Relaxed structures from a DFT study of acetylacetone (enol) adsorbed on fluorinated α-Al2O3(0001), with 15.3 bridging F per nm²

They can include metastable forms and reference structures, such as a clean host or a free molecule. Learned potentials proposed many of the starting structures, and made any amorphous part.

A slab (Al42C5F42H8O44), relaxed in r2SCAN+rVV10 with the first 28 atoms held:
141
Lattice="12.5758 0 0 -6.2879 10.891 0 0 0 27" pbc="T T F"
F 10.91 0.639 5
F 1.387 1.123 5.001
F 3.873 1.349 5.001
F 6.419 2.195 5.001
F 9.472 2.679 5
F -0.618 2.905 5
F 1.928 3.751 5
F 4.981 4.235 5
F 7.466 4.461 5
F -2.563 5.307 5
F 0.489 5.791 5
F 2.975 6.017 5
F 5.521 6.863 5
F -4.002 7.347 5
F -1.516 7.573 5
F 1.03 8.419 5.001
F 4.082 8.903 5
F 6.568 9.129 5
F -3.462 9.975 5
F -0.409 10.459 5
F 2.077 10.684 5
Al 5.391 1.038 5.824
Al 0.899 2.593 5.824
Al 8.984 4.149 5.824
Al 4.492 5.705 5.824
Al 0.001 7.261 5.824
Al -4.49 8.817 5.824
Al 3.594 10.373 5.824
Al 2.696 0.519 6.153
Al 10.78 2.075 6.152
Al 6.288 3.631 6.153
Al 1.798 5.186 6.153
Al -2.694 6.742 6.152
Al 5.39 8.298 6.152
Al 0.899 9.854 6.152
O 4.28 0.076 7.066
O 6.779 0.555 7.065
O 9.605 0.924 7.065
O -0.212 1.632 7.066
O 2.287 2.112 7.067
O 5.113 2.48 7.067
O 7.874 3.188 7.065
O 10.372 3.668 7.066
O 0.622 4.035 7.065
O 3.382 4.743 7.066
O 5.88 5.224 7.065
O 8.707 5.592 7.065
O -1.111 6.3 7.065
O 1.388 6.78 7.066
O 4.215 7.148 7.065
O 6.975 7.856 7.066
O -3.103 8.335 7.066
O -0.277 8.703 7.066
O 2.484 9.412 7.066
O 4.982 9.891 7.066
O -4.767 10.259 7.066
Al 0.001 0 7.879
Al 8.085 1.556 7.878
Al 3.593 3.112 7.888
Al -0.897 4.668 7.88
Al 7.187 6.223 7.879
Al 2.696 7.779 7.882
Al -1.796 9.336 7.881
Al 5.389 1.037 8.426
Al 0.9 2.593 8.426
Al 8.985 4.149 8.424
Al 4.491 5.704 8.425
Al 0.001 7.261 8.426
Al -4.489 8.817 8.426
Al 3.594 10.372 8.425
O 8.362 0.111 9.242
O 11.189 0.481 9.242
O 1.112 0.96 9.242
O 3.871 1.669 9.244
O 6.701 2.037 9.237
O 9.199 2.516 9.24
O -0.622 3.223 9.241
O 2.206 3.593 9.242
O 4.706 4.073 9.24
O 7.465 4.78 9.239
O -2.287 5.149 9.243
O 0.212 5.627 9.239
O 2.971 6.339 9.237
O 5.8 6.705 9.24
O 8.299 7.185 9.244
O -1.52 7.892 9.243
O 1.307 8.264 9.242
O 3.807 8.741 9.242
O 6.565 9.447 9.242
O -3.184 9.818 9.243
O -0.684 10.297 9.243
Al 2.697 0.522 10.165
Al 10.781 2.074 10.161
Al 6.289 3.628 10.152
Al 1.796 5.186 10.159
Al -2.694 6.742 10.163
Al 5.39 8.297 10.155
Al 0.9 9.853 10.163
Al 0.003 0.001 10.474
Al 8.088 1.555 10.471
Al 3.596 3.115 10.493
Al -0.897 4.667 10.476
Al 7.185 6.223 10.476
Al 2.692 7.775 10.48
Al -1.796 9.335 10.477
F 7.059 0.403 11.312
F 9.6 1.242 11.312
F -0.486 1.466 11.312
F 2.563 1.956 11.312
F 5.122 2.787 11.297
F 7.607 3.026 11.303
F -1.927 3.512 11.311
F 0.617 4.352 11.308
F 3.109 4.597 11.295
F 6.158 5.061 11.303
F 8.698 5.91 11.315
F -1.386 6.134 11.312
F 1.653 6.625 11.3
F 4.215 7.464 11.302
F 6.698 7.691 11.312
F -2.824 8.179 11.313
F -0.281 9.024 11.312
F 2.213 9.247 11.313
F 5.261 9.736 11.311
F -4.773 10.576 11.311
F -2.282 10.802 11.313
H 4.371 8.767 13.602
H 6.114 2.499 13.812
H 7.338 3.799 13.923
O 4.132 4.049 13.899
H 3.395 5.38 13.876
O 3.353 6.403 13.969
C 5.293 4.437 14.164
C 4.59 6.757 14.248
C 6.391 3.424 14.313
C 5.59 5.822 14.353
C 4.788 8.216 14.446
H 6.599 6.139 14.575
H 5.841 8.464 14.559
H 4.245 8.537 15.338
H 6.533 3.213 15.377

A slab (Al42C5F42H8O44), relaxed in r2SCAN+rVV10 with the first 28 atoms held:
141
Lattice="12.5758 0 0 -6.2879 10.891 0 0 0 27" pbc="T T F"
F 10.91 0.639 5
F 1.387 1.123 5.001
F 3.873 1.349 5.001
F 6.419 2.195 5.001
F 9.472 2.679 5
F -0.618 2.905 5
F 1.928 3.751 5
F 4.981 4.235 5
F 7.466 4.461 5
F -2.563 5.307 5
F 0.489 5.791 5
F 2.975 6.017 5
F 5.521 6.863 5
F -4.002 7.347 5
F -1.516 7.573 5
F 1.03 8.419 5.001
F 4.082 8.903 5
F 6.568 9.129 5
F -3.462 9.975 5
F -0.409 10.459 5
F 2.077 10.684 5
Al 5.391 1.038 5.824
Al 0.899 2.593 5.824
Al 8.984 4.149 5.824
Al 4.492 5.705 5.824
Al 0.001 7.261 5.824
Al -4.49 8.817 5.824
Al 3.594 10.373 5.824
Al 2.696 0.519 6.153
Al 10.78 2.075 6.152
Al 6.288 3.631 6.153
Al 1.798 5.186 6.152
Al -2.694 6.742 6.152
Al 5.391 8.298 6.152
Al 0.899 9.854 6.152
O 4.28 0.076 7.066
O 6.778 0.556 7.066
O 9.605 0.924 7.066
O -0.212 1.632 7.065
O 2.287 2.112 7.066
O 5.113 2.479 7.067
O 7.873 3.188 7.066
O 10.371 3.668 7.066
O 0.622 4.036 7.065
O 3.381 4.744 7.066
O 5.88 5.224 7.066
O 8.707 5.592 7.066
O -1.11 6.3 7.066
O 1.388 6.78 7.065
O 4.216 7.148 7.064
O 6.975 7.855 7.066
O -3.103 8.335 7.066
O -0.277 8.704 7.066
O 2.483 9.412 7.065
O 4.982 9.892 7.065
O -4.767 10.259 7.066
Al 0.001 0 7.879
Al 8.085 1.556 7.881
Al 3.594 3.112 7.886
Al -0.898 4.668 7.879
Al 7.187 6.223 7.884
Al 2.696 7.779 7.878
Al -1.796 9.336 7.881
Al 5.39 1.039 8.427
Al 0.9 2.593 8.425
Al 8.983 4.15 8.426
Al 4.493 5.703 8.426
Al 0 7.262 8.425
Al -4.491 8.815 8.426
Al 3.594 10.373 8.425
O 8.363 0.113 9.242
O 11.188 0.483 9.243
O 1.111 0.959 9.24
O 3.87 1.668 9.244
O 6.699 2.038 9.242
O 9.199 2.518 9.242
O -0.621 3.224 9.242
O 2.205 3.593 9.24
O 4.706 4.071 9.241
O 7.464 4.78 9.242
O -2.285 5.15 9.243
O 0.214 5.629 9.241
O 2.97 6.339 9.236
O 5.799 6.705 9.242
O 8.298 7.184 9.244
O -1.519 7.892 9.243
O 1.306 8.264 9.241
O 3.807 8.742 9.24
O 6.564 9.447 9.242
O -3.185 9.817 9.242
O -0.685 10.297 9.243
Al 2.695 0.518 10.16
Al 10.78 2.075 10.161
Al 6.289 3.631 10.165
Al 1.798 5.187 10.156
Al -2.696 6.742 10.164
Al 5.39 8.295 10.163
Al 0.899 9.855 10.161
Al 8.085 1.557 10.476
Al 3.596 3.112 10.487
Al -0.897 4.668 10.473
Al 7.184 6.222 10.483
Al 2.696 7.78 10.47
Al -1.797 9.336 10.477
Al 6.288 10.888 10.472
F 7.059 0.4 11.312
F 9.602 1.243 11.311
F -0.483 1.466 11.313
F 2.552 1.957 11.302
F 5.114 2.794 11.308
F 7.604 3.024 11.311
F -1.92 3.511 11.314
F 0.618 4.352 11.309
F 3.111 4.595 11.291
F 6.157 5.064 11.308
F 8.703 5.91 11.312
F -1.382 6.134 11.313
F 1.662 6.629 11.305
F 4.208 7.466 11.304
F 6.701 7.695 11.309
F -2.823 8.18 11.313
F -0.281 9.023 11.313
F 2.21 9.246 11.312
F 5.258 9.737 11.312
F -4.776 10.579 11.312
F -2.285 10.804 11.311
H 1.064 2.337 13.317
O 3.431 3.369 13.897
H 4.057 4.189 13.861
O 4.348 5.664 13.924
H 2.063 7.918 13.879
H 3.841 8.128 13.893
C 2.245 3.881 14.155
C 3.2 6.108 14.161
C 1.146 2.887 14.256
C 2.078 5.235 14.3
C 3.002 7.588 14.325
H 0.194 3.366 14.476
H 1.094 5.638 14.496
H 1.379 2.159 15.036
H 2.951 7.823 15.392

A slab (Al42C5F42H8O44), relaxed in r2SCAN+rVV10 with the first 28 atoms held:
141
Lattice="12.5758 0 0 -6.2879 10.891 0 0 0 27" pbc="T T F"
F 10.91 0.639 5
F 1.387 1.123 5.001
F 3.873 1.349 5.001
F 6.419 2.195 5.001
F 9.472 2.679 5
F -0.618 2.905 5
F 1.928 3.751 5
F 4.981 4.235 5
F 7.466 4.461 5
F -2.563 5.307 5
F 0.489 5.791 5
F 2.975 6.017 5
F 5.521 6.863 5
F -4.002 7.347 5
F -1.516 7.573 5
F 1.03 8.419 5.001
F 4.082 8.903 5
F 6.568 9.129 5
F -3.462 9.975 5
F -0.409 10.459 5
F 2.077 10.684 5
Al 5.391 1.038 5.824
Al 0.899 2.593 5.824
Al 8.984 4.149 5.824
Al 4.492 5.705 5.824
Al 0.001 7.261 5.824
Al -4.49 8.817 5.824
Al 3.594 10.373 5.824
Al 2.695 0.518 6.153
Al 10.78 2.074 6.152
Al 6.289 3.631 6.153
Al 1.797 5.186 6.152
Al -2.695 6.742 6.152
Al 5.391 8.299 6.153
Al 0.899 9.854 6.152
O 4.281 0.077 7.065
O 6.779 0.557 7.066
O 9.605 0.924 7.066
O -0.212 1.632 7.066
O 2.287 2.112 7.066
O 5.114 2.48 7.066
O 7.873 3.188 7.066
O 10.371 3.668 7.065
O 0.622 4.036 7.065
O 3.381 4.744 7.066
O 5.88 5.223 7.066
O 8.706 5.591 7.066
O -1.109 6.299 7.065
O 1.389 6.779 7.066
O 4.215 7.147 7.066
O 6.975 7.855 7.066
O -3.103 8.335 7.064
O -0.276 8.703 7.065
O 2.483 9.412 7.066
O 4.981 9.892 7.066
O -4.768 10.259 7.066
Al 0.001 0 7.886
Al 8.086 1.557 7.881
Al 3.594 3.112 7.879
Al -0.898 4.667 7.879
Al 7.186 6.224 7.884
Al 2.696 7.78 7.881
Al -1.796 9.335 7.878
Al 5.392 1.037 8.425
Al 0.898 2.593 8.425
Al 8.982 4.151 8.426
Al 4.493 5.705 8.426
Al 0.001 7.26 8.425
Al -4.492 8.817 8.426
Al 3.595 10.372 8.426
O 8.363 0.113 9.243
O 11.188 0.483 9.243
O 1.112 0.962 9.24
O 3.871 1.669 9.241
O 6.697 2.038 9.243
O 9.197 2.518 9.242
O -0.622 3.227 9.24
O 2.205 3.594 9.243
O 4.705 4.073 9.243
O 7.463 4.781 9.244
O -2.285 5.151 9.241
O 0.215 5.629 9.243
O 2.972 6.334 9.242
O 5.799 6.705 9.241
O 8.298 7.185 9.242
O -1.518 7.891 9.24
O 1.307 8.261 9.242
O 3.806 8.739 9.241
O 6.564 9.449 9.24
O -3.18 9.818 9.236
O -0.681 10.296 9.241
Al 2.696 0.517 10.156
Al 10.78 2.075 10.16
Al 6.29 3.632 10.164
Al 1.798 5.186 10.161
Al -2.696 6.744 10.162
Al 5.391 8.297 10.165
Al 0.901 9.854 10.161
Al 8.087 1.556 10.477
Al 3.594 3.111 10.474
Al -0.9 4.67 10.472
Al 7.187 6.227 10.483
Al 2.696 7.779 10.476
Al -1.795 9.335 10.47
Al 6.287 10.889 10.487
F 7.058 0.4 11.313
F 9.602 1.245 11.31
F -0.478 1.48 11.301
F 2.564 1.956 11.31
F 5.106 2.798 11.313
F 7.598 3.023 11.313
F -1.924 3.515 11.312
F 0.614 4.353 11.313
F 3.103 4.575 11.315
F 6.158 5.068 11.312
F 8.705 5.909 11.309
F -1.382 6.138 11.312
F 1.666 6.622 11.312
F 4.208 7.462 11.31
F 6.697 7.695 11.307
F -2.823 8.183 11.304
F -0.282 9.023 11.312
F 2.208 9.246 11.312
F 5.252 9.734 11.307
F -4.761 10.567 11.29
F -2.275 10.805 11.305
H 0.644 2.555 13.313
H -2.151 8.057 13.912
O -4.518 8.908 13.916
H -1.409 9.686 13.873
H -5.632 9.924 13.854
O -6.005 10.884 13.89
C 1.336 0.741 14.156
C -3.545 9.657 14.162
C 2.579 0.179 14.306
C 1.058 2.196 14.257
C -2.177 9.06 14.331
H 3.433 0.81 14.509
H 1.959 2.758 14.492
H 0.304 2.374 15.028
H -1.945 8.999 15.398

A slab (Al42C5F42H8O44), relaxed in r2SCAN+rVV10 with the first 28 atoms held:
141
Lattice="12.5758 0 0 -6.2879 10.891 0 0 0 27" pbc="T T F"
F 10.91 0.639 5
F 1.387 1.123 5.001
F 3.873 1.349 5.001
F 6.419 2.195 5.001
F 9.472 2.679 5
F -0.618 2.905 5
F 1.928 3.751 5
F 4.981 4.235 5
F 7.466 4.461 5
F -2.563 5.307 5
F 0.489 5.791 5
F 2.975 6.017 5
F 5.521 6.863 5
F -4.002 7.347 5
F -1.516 7.573 5
F 1.03 8.419 5.001
F 4.082 8.903 5
F 6.568 9.129 5
F -3.462 9.975 5
F -0.409 10.459 5
F 2.077 10.684 5
Al 5.391 1.038 5.824
Al 0.899 2.593 5.824
Al 8.984 4.149 5.824
Al 4.492 5.705 5.824
Al 0.001 7.261 5.824
Al -4.49 8.817 5.824
Al 3.594 10.373 5.824
Al 2.696 0.519 6.153
Al 10.78 2.075 6.152
Al 6.288 3.631 6.153
Al 1.798 5.186 6.152
Al -2.694 6.742 6.152
Al 5.391 8.298 6.152
Al 0.899 9.854 6.153
O 4.28 0.076 7.066
O 6.778 0.556 7.066
O 9.604 0.924 7.066
O -0.212 1.632 7.066
O 2.287 2.112 7.066
O 5.113 2.479 7.066
O 7.873 3.188 7.066
O 10.371 3.668 7.065
O 0.622 4.036 7.066
O 3.381 4.744 7.065
O 5.88 5.224 7.065
O 8.707 5.592 7.066
O -1.11 6.3 7.066
O 1.388 6.78 7.066
O 4.215 7.148 7.065
O 6.975 7.856 7.066
O -3.102 8.335 7.066
O -0.276 8.703 7.066
O 2.483 9.412 7.066
O 4.982 9.892 7.065
O -4.767 10.259 7.066
Al 0.001 0 7.879
Al 8.085 1.556 7.881
Al 3.594 3.112 7.884
Al -0.897 4.668 7.88
Al 7.187 6.223 7.882
Al 2.696 7.779 7.881
Al -1.795 9.335 7.881
Al 5.39 1.037 8.426
Al 0.9 2.594 8.426
Al 8.983 4.149 8.425
Al 4.492 5.704 8.426
Al 0.002 7.26 8.426
Al -4.49 8.816 8.425
Al 3.593 10.373 8.424
O 8.362 0.113 9.243
O 11.187 0.483 9.241
O 1.112 0.961 9.242
O 3.87 1.667 9.243
O 6.698 2.038 9.241
O 9.198 2.517 9.24
O -0.622 3.224 9.242
O 2.205 3.593 9.242
O 4.704 4.071 9.239
O 7.464 4.782 9.24
O -2.285 5.15 9.242
O 0.215 5.628 9.243
O 2.972 6.337 9.241
O 5.799 6.708 9.239
O 8.299 7.185 9.244
O -1.519 7.891 9.243
O 1.308 8.262 9.242
O 3.807 8.742 9.24
O 6.564 9.45 9.239
O -3.184 9.817 9.243
O -0.684 10.296 9.243
Al 2.696 0.519 10.164
Al 10.779 2.074 10.159
Al 6.287 3.63 10.162
Al 1.8 5.185 10.168
Al -2.694 6.742 10.16
Al 5.389 8.299 10.155
Al 0.9 9.854 10.164
Al 0.001 0.002 10.472
Al 8.083 1.556 10.476
Al 3.595 3.113 10.482
Al -0.895 4.668 10.474
Al 7.184 6.224 10.48
Al 2.696 7.777 10.477
Al -1.796 9.335 10.477
F 7.058 0.4 11.311
F 9.598 1.247 11.313
F -0.488 1.468 11.311
F 2.564 1.955 11.311
F 5.111 2.795 11.307
F 7.607 3.032 11.302
F -1.927 3.514 11.312
F 0.615 4.353 11.312
F 3.107 4.582 11.307
F 6.146 5.07 11.295
F 8.703 5.907 11.309
F -1.387 6.133 11.314
F 1.665 6.625 11.31
F 4.215 7.466 11.305
F 6.703 7.702 11.304
F -2.824 8.178 11.314
F -0.281 9.021 11.312
F 2.212 9.246 11.313
F 5.259 9.738 11.31
F -4.776 10.577 11.312
F -2.284 10.801 11.313
H 9.026 3.892 13.334
H 5.648 8.566 13.722
H 5.576 4.339 14.021
O 4.66 5.547 14.043
H 3.99 7.967 14.022
O 6.5 3.888 14.054
C 8.777 4.491 14.212
C 7.348 4.889 14.153
C 6.906 6.19 14.199
C 5.503 6.465 14.164
H 9.432 5.358 14.255
H 7.619 6.997 14.285
C 5.035 7.884 14.312
H 8.945 3.862 15.089
H 5.134 8.182 15.36
